Relaxed structures: C2/c NdNbO4(22-1) on Pmn21 Cu2CdSiSe4(010)

1 cell of NdNbO4(22-1) on 1 of Cu2CdSiSe4(010), with [1-10] along [001]; the film is strained by +3.1% and −2.6% in the plane and +0.6% along its normal. The learned potential PET-MAD placed the film on the substrate, for up to three pairs of terminations. DFT then relaxed up to 6 Å on each side of the interface, with the rest of the substrate held and the rest of the film rigid, and the same atoms of each slab alone.

The interface (8 Cd, 16 Cu, 12 Nb, 12 Nd, 48 O, 32 Se and 8 Si atoms), relaxed in r2SCAN+rVV10:
136
Lattice="6.5564 0 0 0 7.9889 0 0 0 60.48" pbc="T T F"
Se 5.717 2.194 7.738
Se 5.72 5.81 7.743
Cu 3.556 2.037 8.576
Se 2.246 3.993 8.567
Cu 3.555 5.947 8.582
Si 6.499 4 8.894
Cd 6.414 0.011 9.079
Se 2.561 -0.001 9.177
Cd 3.244 3.994 11.073
Se 5.91 3.996 11.129
Si 3.233 0.001 11.36
Se 5.517 0 11.561
Cu 0 2.005 12.312
Cu 0 5.984 12.312
Se 2.387 1.82 12.441
Se 2.387 6.169 12.441
Se 5.665 2.175 14.565
Se 5.665 5.814 14.565
Cu 3.278 1.989 14.694
Cu 3.278 6 14.694
Se 2.24 3.994 15.486
Si 6.504 3.994 15.686
Se 2.626 0 15.88
Cd 6.533 0 15.858
Cd 3.255 3.994 17.923
Se 5.904 3.994 17.901
Si 3.226 0 18.095
Se 5.519 0 18.295
Cu 0 2.005 19.087
Cu 0 5.984 19.087
Se 2.387 1.82 19.216
Se 2.387 6.169 19.216
Se 5.665 2.175 21.34
Se 5.665 5.814 21.34
Cu 3.278 1.989 21.469
Cu 3.278 6 21.469
Se 2.24 3.994 22.261
Si 6.504 3.994 22.461
Cd 6.533 0 22.632
Se 2.626 0 22.654
Cd 3.255 3.994 24.698
Se 5.904 3.994 24.676
Si 3.226 0 24.869
Se 5.519 0 25.069
Cu 0 2.005 25.861
Cu 0 5.984 25.861
Se 2.387 1.82 25.99
Se 2.387 6.169 25.99
Se 5.665 2.175 28.114
Se 5.665 5.814 28.114
Cu 3.268 1.985 28.247
Cu 3.269 5.925 28.237
Se 2.279 3.96 29.149
Si 6.546 4.003 29.207
Se 2.537 7.937 29.338
Cd 6.426 7.985 29.482
Se 5.83 4.059 31.369
Si 2.961 7.854 31.569
Cd 3.239 3.788 31.726
Cu 6.408 1.877 31.891
Se 5.245 7.891 31.983
Se 2.053 1.63 32.662
Se 2.247 6.033 32.682
Cu 6.397 5.927 32.77
O 4.256 3.623 33.86
O 5.926 6.029 34.731
O 1.698 3.947 35.036
O 1.741 7.476 35.432
Nb 1.036 5.698 35.493
Nd 4.063 7.564 35.506
Nd 0.889 1.763 35.632
Nb 3.897 3.659 35.588
O 3.213 1.871 35.987
O 5.637 3.261 36.233
O 3.415 5.49 36.229
O 5.953 0.172 36.793
O 0.731 5.433 37.292
O 3.512 0.045 37.916
O 1.199 2.12 37.892
O 3.644 3.529 38.183
Nb 2.931 1.793 38.502
Nd 6.018 3.82 38.536
Nd 2.694 5.821 38.601
Nb 5.809 7.842 38.626
O 5.064 6.125 38.935
O 0.975 7.54 39.246
O 5.219 1.577 39.289
O 1.424 4.192 39.858
O 2.68 1.604 40.344
O 5.375 4.293 40.871
O 3.036 6.231 40.932
O 5.595 7.587 41.251
Nd 4.623 1.981 41.647
Nb 4.759 5.936 41.562
Nd 1.385 7.957 41.611
Nb 1.252 4.005 41.7
O 0.411 2.356 41.995
O 2.976 3.712 42.325
O 0.618 5.648 42.377
O 3.326 0.349 42.916
O 4.582 5.75 43.402
O 0.721 0.45 43.929
O 4.938 2.389 43.99
O 0.941 3.744 44.309
Nb 0.105 2.093 44.62
Nd 3.288 4.114 44.669
Nd 6.525 6.128 44.705
Nb 3.154 0.162 44.758
O 2.313 6.503 45.053
O 2.52 1.806 45.435
O 4.878 7.858 45.383
O 5.228 4.495 45.974
O 6.484 1.908 46.46
O 2.698 4.562 47.083
O 0.357 6.493 47.125
O 2.836 7.919 47.398
Nd 5.221 0.294 47.773
Nb 5.027 4.333 47.832
Nb 2.069 6.229 47.776
Nd 1.908 2.264 47.862
O 4.289 2.64 48.151
O 4.415 6.02 48.538
O 0.151 3.961 48.562
O 0.632 0.587 49.13
O 1.897 5.926 49.607
O 4.492 0.625 50.173
O 2.31 2.827 50.178
O 4.777 4.205 50.625
Nb 4.029 2.424 50.949
Nd 0.517 4.269 50.858
Nd 3.848 6.538 50.899
Nb 0.415 0.374 50.969
O 6.135 6.693 51.388
O 6.279 2.073 51.496
O 2.053 0.015 51.654
O 3.61 2.451 52.628

The strained slab of C2/c NdNbO4(22-1) alone (12 Nb, 12 Nd and 48 O atoms), relaxed in r2SCAN+rVV10:
72
Lattice="6.5564 0 0 0 7.9889 0 0 0 32" pbc="T T F"
O 4.196 3.713 6.626
O 5.783 6.134 7.645
O 1.562 4.05 7.763
O 1.714 7.454 7.875
Nb 3.838 3.726 8.308
Nb 0.885 5.762 8.285
Nd 0.83 1.852 8.442
Nd 4.008 7.577 8.418
O 3.128 1.919 8.676
O 5.571 3.304 9.04
O 3.33 5.52 9.082
O 5.976 0.229 9.633
O 0.677 5.536 10.123
O 3.449 0.096 10.705
O 1.167 2.192 10.683
O 3.606 3.545 11.068
Nd 5.967 3.878 11.339
Nb 2.878 1.834 11.353
Nd 2.644 5.833 11.432
Nb 5.799 7.882 11.462
O 5.019 6.18 11.761
O 5.178 1.599 12.12
O 0.96 7.6 12.092
O 1.377 4.227 12.7
O 2.633 1.639 13.186
O 5.328 4.328 13.713
O 2.989 6.266 13.773
O 5.549 7.622 14.092
Nb 4.712 5.97 14.404
Nd 1.339 0.003 14.452
Nd 4.576 2.016 14.488
Nb 1.205 4.04 14.541
O 0.364 2.391 14.837
O 2.929 3.747 15.167
O 0.571 5.683 15.219
O 3.279 0.384 15.758
O 4.535 5.785 16.244
O 0.674 0.485 16.771
O 4.891 2.423 16.831
O 0.894 3.779 17.15
Nb 0.058 2.128 17.462
Nd 3.241 4.149 17.51
Nd 6.478 6.162 17.546
Nb 3.107 0.197 17.599
O 2.266 6.537 17.895
O 4.831 7.893 18.225
O 2.474 1.841 18.277
O 5.181 4.53 18.816
O 6.438 1.942 19.302
O 2.651 4.597 19.925
O 0.31 6.528 19.967
O 2.789 7.954 20.239
Nd 5.175 0.328 20.614
Nb 2.022 6.264 20.617
Nd 1.861 2.299 20.704
Nb 4.98 4.368 20.673
O 4.242 2.675 20.992
O 0.104 3.996 21.404
O 4.368 6.055 21.379
O 0.585 0.622 21.971
O 1.85 5.961 22.449
O 4.445 0.659 23.015
O 2.263 2.862 23.02
O 4.731 4.24 23.466
Nd 0.47 4.304 23.7
Nd 3.801 6.573 23.74
Nb 0.368 0.409 23.811
Nb 3.982 2.459 23.791
O 6.088 6.728 24.229
O 6.232 2.107 24.337
O 2.006 0.05 24.496
O 3.563 2.486 25.47
